Relaxed surfaces of SrPd5Sn3 (Pnma)

Miller indices refer to the conventional cell with roughly a = 21.7 Å, b = 4.4 Å, c = 7.7 Å. A slab's termination, or an adsorbate's site, needn't be the most stable one. Unless it was free, the lattice is the bulk crystal's, which may come from another functional.

A (100) slab (40 Pd, 24 Sn and 8 Sr atoms), relaxed in r2SCAN with the first 59 atoms held:
72
Lattice="7.6333 0 0 0 8.7854 0 0 0 36.7922" pbc="T T F"
Sr 4.819 7.687 6.792
Pd 2.057 1.099 7.94
Pd 2.057 5.49 7.94
Sn 0.642 7.687 7.932
Sn 0.579 3.295 8.034
Pd 6.852 1.064 8.171
Pd 6.852 5.525 8.171
Sn 4.438 1.158 9.126
Sn 4.438 5.431 9.126
Pd 2.969 3.295 9.436
Pd 2.969 7.687 9.436
Pd 5.955 3.295 9.853
Pd 5.955 7.687 9.853
Sr 0.874 1.098 10.961
Sr 0.874 5.491 10.961
Pd 5.035 1.098 11.665
Pd 5.035 5.491 11.665
Sn 3.269 3.295 12.075
Sn 3.269 7.687 12.075
Sn 6.453 3.295 12.555
Sn 6.453 7.687 12.555
Pd 3.004 1.098 13.643
Pd 3.004 5.491 13.643
Pd 1.102 3.295 13.893
Pd 1.102 7.687 13.893
Pd 6.531 1.098 14.213
Pd 6.531 5.491 14.213
Pd 4.629 3.295 14.464
Pd 4.629 7.687 14.464
Sn 1.181 1.098 15.552
Sn 1.181 5.491 15.552
Sn 4.364 1.098 16.032
Sn 4.364 5.491 16.032
Pd 2.598 3.295 16.442
Pd 2.598 7.687 16.442
Sr 6.759 3.295 17.146
Sr 6.759 7.687 17.146
Pd 1.678 1.098 18.254
Pd 1.678 5.491 18.254
Pd 4.664 1.098 18.671
Pd 4.664 5.491 18.671
Sn 3.216 3.295 19.013
Sn 3.216 7.687 19.013
Sn 7.033 1.098 19.79
Sn 7.033 5.491 19.79
Pd 0.848 3.295 20.132
Pd 0.848 7.687 20.132
Pd 5.495 3.295 20.549
Pd 5.495 7.687 20.549
Sr 2.943 1.098 21.657
Sr 2.943 5.491 21.657
Pd 6.414 1.098 22.361
Pd 6.414 5.491 22.361
Sn 0.548 3.295 22.771
Sn 0.548 7.687 22.771
Sn 4.997 3.295 23.251
Sn 4.997 7.687 23.251
Pd 0.813 1.098 24.339
Pd 0.813 5.491 24.339
Pd 2.704 7.687 24.533
Pd 2.713 3.295 24.571
Pd 4.927 1.114 24.914
Pd 4.927 5.475 24.914
Pd 6.837 3.295 25.138
Pd 6.79 7.687 25.108
Sn 2.663 1.028 26.297
Sn 2.663 5.561 26.297
Sn 7.114 1.069 26.747
Sn 7.114 5.52 26.747
Pd 1.153 7.687 26.926
Pd 1.254 3.295 26.977
Sr 4.703 3.295 27.538

A (100) slab (40 Pd, 24 Sn and 8 Sr atoms), relaxed in r2SCAN with the first 61 atoms held:
72
Lattice="7.6333 0 0 0 8.7854 0 0 0 36.7922" pbc="T T F"
Sr 4.699 3.295 6.749
Pd 1.24 3.295 7.301
Pd 1.136 7.687 7.336
Sn 7.105 1.068 7.548
Sn 7.105 5.521 7.548
Sn 2.65 1.032 7.98
Sn 2.65 5.557 7.98
Pd 6.834 3.295 9.154
Pd 6.792 7.687 9.184
Pd 4.916 1.114 9.374
Pd 4.916 5.475 9.374
Pd 2.715 3.295 9.703
Pd 2.715 7.687 9.703
Pd 0.813 1.098 9.954
Pd 0.813 5.491 9.954
Sn 4.997 3.295 11.041
Sn 4.997 7.687 11.041
Sn 0.548 3.295 11.522
Sn 0.548 7.687 11.522
Pd 6.414 1.098 11.931
Pd 6.414 5.491 11.931
Sr 2.943 1.098 12.635
Sr 2.943 5.491 12.635
Pd 5.495 3.295 13.743
Pd 5.495 7.687 13.743
Pd 0.848 3.295 14.16
Pd 0.848 7.687 14.16
Sn 7.033 1.098 14.502
Sn 7.033 5.491 14.502
Sn 3.216 3.295 15.279
Sn 3.216 7.687 15.279
Pd 4.664 1.098 15.621
Pd 4.664 5.491 15.621
Pd 1.678 1.098 16.039
Pd 1.678 5.491 16.039
Sr 6.759 3.295 17.146
Sr 6.759 7.687 17.146
Pd 2.598 3.295 17.85
Pd 2.598 7.687 17.85
Sn 4.364 1.098 18.26
Sn 4.364 5.491 18.26
Sn 1.181 1.098 18.74
Sn 1.181 5.491 18.74
Pd 4.629 3.295 19.828
Pd 4.629 7.687 19.828
Pd 6.531 1.098 20.079
Pd 6.531 5.491 20.079
Pd 1.102 3.295 20.399
Pd 1.102 7.687 20.399
Pd 3.004 1.098 20.65
Pd 3.004 5.491 20.65
Sn 6.453 3.295 21.737
Sn 6.453 7.687 21.737
Sn 3.269 3.295 22.218
Sn 3.269 7.687 22.218
Pd 5.035 1.098 22.627
Pd 5.035 5.491 22.627
Sr 0.874 1.098 23.331
Sr 0.874 5.491 23.331
Pd 5.955 3.295 24.439
Pd 5.955 7.687 24.439
Pd 2.825 3.295 24.813
Pd 2.958 7.687 24.87
Sn 4.388 1.193 25.154
Sn 4.388 5.396 25.154
Pd 6.805 1.056 26.111
Pd 6.805 5.533 26.111
Pd 2.01 1.105 26.349
Sn 0.509 3.295 26.295
Pd 2.01 5.484 26.349
Sn 0.611 7.687 26.362
Sr 4.783 7.687 27.478

A (100) slab with H added as an adsorbate (1 H, 40 Pd, 24 Sn and 8 Sr atoms), relaxed in r2SCAN with the first 59 atoms held:
73
Lattice="7.6333 0 0 0 8.7854 0 0 0 36.7922" pbc="T T F"
Sr 4.819 7.687 6.792
Pd 2.057 1.099 7.94
Pd 2.057 5.49 7.94
Sn 0.642 7.687 7.932
Sn 0.579 3.295 8.034
Pd 6.852 1.064 8.171
Pd 6.852 5.525 8.171
Sn 4.438 1.158 9.126
Sn 4.438 5.431 9.126
Pd 2.969 3.295 9.436
Pd 2.969 7.687 9.436
Pd 5.955 3.295 9.853
Pd 5.955 7.687 9.853
Sr 0.874 1.098 10.961
Sr 0.874 5.491 10.961
Pd 5.035 1.098 11.665
Pd 5.035 5.491 11.665
Sn 3.269 3.295 12.075
Sn 3.269 7.687 12.075
Sn 6.453 3.295 12.555
Sn 6.453 7.687 12.555
Pd 3.004 1.098 13.643
Pd 3.004 5.491 13.643
Pd 1.102 3.295 13.893
Pd 1.102 7.687 13.893
Pd 6.531 1.098 14.213
Pd 6.531 5.491 14.213
Pd 4.629 3.295 14.464
Pd 4.629 7.687 14.464
Sn 1.181 1.098 15.552
Sn 1.181 5.491 15.552
Sn 4.364 1.098 16.032
Sn 4.364 5.491 16.032
Pd 2.598 3.295 16.442
Pd 2.598 7.687 16.442
Sr 6.759 3.295 17.146
Sr 6.759 7.687 17.146
Pd 1.678 1.098 18.254
Pd 1.678 5.491 18.254
Pd 4.664 1.098 18.671
Pd 4.664 5.491 18.671
Sn 3.216 3.295 19.013
Sn 3.216 7.687 19.013
Sn 7.033 1.098 19.79
Sn 7.033 5.491 19.79
Pd 0.848 3.295 20.132
Pd 0.848 7.687 20.132
Pd 5.495 3.295 20.549
Pd 5.495 7.687 20.549
Sr 2.943 1.098 21.657
Sr 2.943 5.491 21.657
Pd 6.414 1.098 22.361
Pd 6.414 5.491 22.361
Sn 0.548 3.295 22.771
Sn 0.548 7.687 22.771
Sn 4.997 3.295 23.251
Sn 4.997 7.687 23.251
Pd 0.813 1.098 24.339
Pd 0.813 5.491 24.339
Pd 2.702 7.688 24.503
Pd 2.695 3.295 24.556
Pd 4.94 1.127 24.916
Pd 4.941 5.461 24.916
Pd 6.782 7.687 25.11
Pd 6.886 3.295 25.191
Sn 2.669 1.018 26.253
Sn 2.669 5.571 26.252
Sn 7.11 1.071 26.749
Sn 7.111 5.517 26.75
Pd 1.162 7.687 26.901
Pd 1.336 3.294 27.112
Sr 4.647 3.295 27.612
H 2.193 3.297 28.501

A (100) slab with H added as an adsorbate (1 H, 40 Pd, 24 Sn and 8 Sr atoms), relaxed in r2SCAN with the first 61 atoms held:
73
Lattice="7.6333 0 0 0 8.7854 0 0 0 36.7922" pbc="T T F"
Sr 4.699 3.295 6.749
Pd 1.24 3.295 7.301
Pd 1.136 7.687 7.336
Sn 7.105 1.068 7.548
Sn 7.105 5.521 7.548
Sn 2.65 1.032 7.98
Sn 2.65 5.557 7.98
Pd 6.834 3.295 9.154
Pd 6.792 7.687 9.184
Pd 4.916 1.114 9.374
Pd 4.916 5.475 9.374
Pd 2.715 3.295 9.703
Pd 2.715 7.687 9.703
Pd 0.813 1.098 9.954
Pd 0.813 5.491 9.954
Sn 4.997 3.295 11.041
Sn 4.997 7.687 11.041
Sn 0.548 3.295 11.522
Sn 0.548 7.687 11.522
Pd 6.414 1.098 11.931
Pd 6.414 5.491 11.931
Sr 2.943 1.098 12.635
Sr 2.943 5.491 12.635
Pd 5.495 3.295 13.743
Pd 5.495 7.687 13.743
Pd 0.848 3.295 14.16
Pd 0.848 7.687 14.16
Sn 7.033 1.098 14.502
Sn 7.033 5.491 14.502
Sn 3.216 3.295 15.279
Sn 3.216 7.687 15.279
Pd 4.664 1.098 15.621
Pd 4.664 5.491 15.621
Pd 1.678 1.098 16.039
Pd 1.678 5.491 16.039
Sr 6.759 3.295 17.146
Sr 6.759 7.687 17.146
Pd 2.598 3.295 17.85
Pd 2.598 7.687 17.85
Sn 4.364 1.098 18.26
Sn 4.364 5.491 18.26
Sn 1.181 1.098 18.74
Sn 1.181 5.491 18.74
Pd 4.629 3.295 19.828
Pd 4.629 7.687 19.828
Pd 6.531 1.098 20.079
Pd 6.531 5.491 20.079
Pd 1.102 3.295 20.399
Pd 1.102 7.687 20.399
Pd 3.004 1.098 20.65
Pd 3.004 5.491 20.65
Sn 6.453 3.295 21.737
Sn 6.453 7.687 21.737
Sn 3.269 3.295 22.218
Sn 3.269 7.687 22.218
Pd 5.035 1.098 22.627
Pd 5.035 5.491 22.627
Sr 0.874 1.098 23.331
Sr 0.874 5.491 23.331
Pd 5.955 3.295 24.439
Pd 5.955 7.687 24.439
Pd 2.862 3.251 24.822
Pd 2.983 7.715 24.867
Sn 4.368 5.392 25.141
Sn 4.429 1.179 25.199
Sn 0.526 3.34 26.136
Sn 0.588 7.635 26.116
Pd 6.758 5.516 26.153
Pd 6.829 1.064 26.279
Pd 2.028 5.488 26.365
Pd 1.991 1.083 26.458
H 0.524 1.146 27.447
Sr 4.756 7.627 27.502
